Relaxed crystal structures

Sr2Al3 (Fdd2), relaxed in r2SCAN:
{"group": "Fdd2", "cell": {"a": 10.467, "b": 16.58, "c": 6.446}, "sites": [["Sr", "16b", 0.0815, 0.201, 0], ["Al", "8a", 0, 0, 0.2535], ["Al", "16b", 0.0803, 0.1256, 0.5027]]}

Na2Sr2N (P-3m1), relaxed in r2SCAN:
{"group": "P-3m1", "cell": {"a": 3.821, "c": 13.306}, "sites": [["N", "1a", 0, 0, 0], ["Sr", "2d", "1/3", "2/3", 0.1027], ["Na", "2d", "1/3", "2/3", 0.6206]]}

K3SrTe (P4/nmm), relaxed in r2SCAN:
{"group": "P4/nmm", "origin": 2, "cell": {"a": 4.696, "c": 28.042}, "sites": [["Sr", "2c", 0.25, 0.25, 0.0578], ["Te", "2c", 0.25, 0.25, 0.9389], ["K", "2c", 0.25, 0.25, 0.8124], ["K", "2c", 0.25, 0.25, 0.3116], ["K", "2c", 0.25, 0.25, 0.5625]]}

K3SrO (Cmcm), relaxed in r2SCAN:
{"group": "Cmcm", "cell": {"a": 5.049, "b": 83.385, "c": 5.049}, "sites": [["O", "4c", 0, 0.0161, 0.25], ["O", "4c", 0, 0.487, 0.25], ["Sr", "4c", 0, 0.9849, 0.25], ["Sr", "4c", 0, 0.5159, 0.25], ["K", "4c", 0, 0.0525, 0.25], ["K", "4c", 0, 0.4121, 0.25], ["K", "4c", 0, 0.1241, 0.25], ["K", "4c", 0, 0.3398, 0.25], ["K", "4c", 0, 0.1961, 0.25], ["K", "4c", 0, 0.2681, 0.25]]}

K13Sr6O6 (P4/mmm), relaxed in r2SCAN:
{"group": "P4/mmm", "cell": {"a": 5.081, "c": 46.729}, "sites": [["Sr", "1a", 0, 0, 0], ["Sr", "1c", 0.5, 0.5, 0], ["O", "2f", 0, 0.5, 0], ["O", "2g", 0, 0, 0.0563], ["O", "2h", 0.5, 0.5, 0.0527], ["Sr", "4i", 0, 0.5, 0.0553], ["K", "2g", 0, 0, 0.1218], ["K", "2h", 0.5, 0.5, 0.184], ["K", "2g", 0, 0, 0.2472], ["K", "2h", 0.5, 0.5, 0.3102], ["K", "2g", 0, 0, 0.3734], ["K", "2h", 0.5, 0.5, 0.4364], ["K", "1b", 0, 0, 0.5]]}

K5Sr2O2 (P4/mmm), relaxed in BEEF-vdW:
{"group": "P4/mmm", "cell": {"a": 5.136, "c": 51.378}, "sites": [["Sr", "1a", 0, 0, 0], ["Sr", "1c", 0.5, 0.5, 0], ["O", "2f", 0, 0.5, 0], ["O", "2g", 0, 0, 0.0517], ["O", "2h", 0.5, 0.5, 0.0488], ["Sr", "4i", 0, 0.5, 0.051], ["K", "2g", 0, 0, 0.1142], ["K", "2h", 0.5, 0.5, 0.1684], ["K", "2g", 0, 0, 0.2244], ["K", "2h", 0.5, 0.5, 0.2801], ["K", "2g", 0, 0, 0.3347], ["K", "2h", 0.5, 0.5, 0.3895], ["K", "2g", 0, 0, 0.4449], ["K", "1d", 0.5, 0.5, 0.5]]}

K5Sr2O2 (P4/mmm), relaxed in r2SCAN:
{"group": "P4/mmm", "cell": {"a": 5.078, "c": 53.051}, "sites": [["Sr", "1a", 0, 0, 0], ["Sr", "1c", 0.5, 0.5, 0], ["O", "2f", 0, 0.5, 0], ["O", "2g", 0, 0, 0.0496], ["O", "2h", 0.5, 0.5, 0.0464], ["Sr", "4i", 0, 0.5, 0.0487], ["K", "2g", 0, 0, 0.1073], ["K", "2h", 0.5, 0.5, 0.1624], ["K", "2g", 0, 0, 0.219], ["K", "2h", 0.5, 0.5, 0.2755], ["K", "2g", 0, 0, 0.3319], ["K", "2h", 0.5, 0.5, 0.3877], ["K", "2g", 0, 0, 0.444], ["K", "1d", 0.5, 0.5, 0.5]]}

K5Sr2O2 (Cmcm), relaxed in r2SCAN:
{"group": "Cmcm", "cell": {"a": 5.106, "b": 138.524, "c": 5.098}, "sites": [["O", "4c", 0, 0.0285, 0.25], ["O", "4c", 0, 0.4732, 0.25], ["O", "4c", 0, 0.9906, 0.25], ["O", "4c", 0, 0.5098, 0.25], ["Sr", "4c", 0, 0.9721, 0.25], ["Sr", "4c", 0, 0.528, 0.25], ["Sr", "4c", 0, 0.0095, 0.25], ["Sr", "4c", 0, 0.4908, 0.25], ["K", "4c", 0, 0.0502, 0.25], ["K", "4c", 0, 0.4292, 0.25], ["K", "4c", 0, 0.0921, 0.25], ["K", "4c", 0, 0.3869, 0.25], ["K", "4c", 0, 0.1341, 0.25], ["K", "4c", 0, 0.3448, 0.25], ["K", "4c", 0, 0.1763, 0.25], ["K", "4c", 0, 0.3027, 0.25], ["K", "4c", 0, 0.2184, 0.25], ["K", "4c", 0, 0.2605, 0.25]]}

K5Sr2O2 (I-42m), relaxed in r2SCAN:
{"group": "I-42m", "cell": {"a": 5.089, "c": 142.778}, "sites": [["O", "8i", 0.2474, 0.2474, 0.0266], ["O", "8i", 0.2506, 0.2506, 0.9907], ["Sr", "8i", 0.2517, 0.2517, 0.9729], ["Sr", "8i", 0.2496, 0.2496, 0.0091], ["K", "4e", 0, 0, 0.0545], ["K", "4e", 0, 0, 0.4246], ["K", "4e", 0, 0, 0.096], ["K", "4e", 0, 0, 0.3837], ["K", "4e", 0, 0, 0.1368], ["K", "4e", 0, 0, 0.3425], ["K", "4e", 0, 0, 0.1781], ["K", "4e", 0, 0, 0.3014], ["K", "4e", 0, 0, 0.2191], ["K", "4e", 0, 0, 0.2603]]}
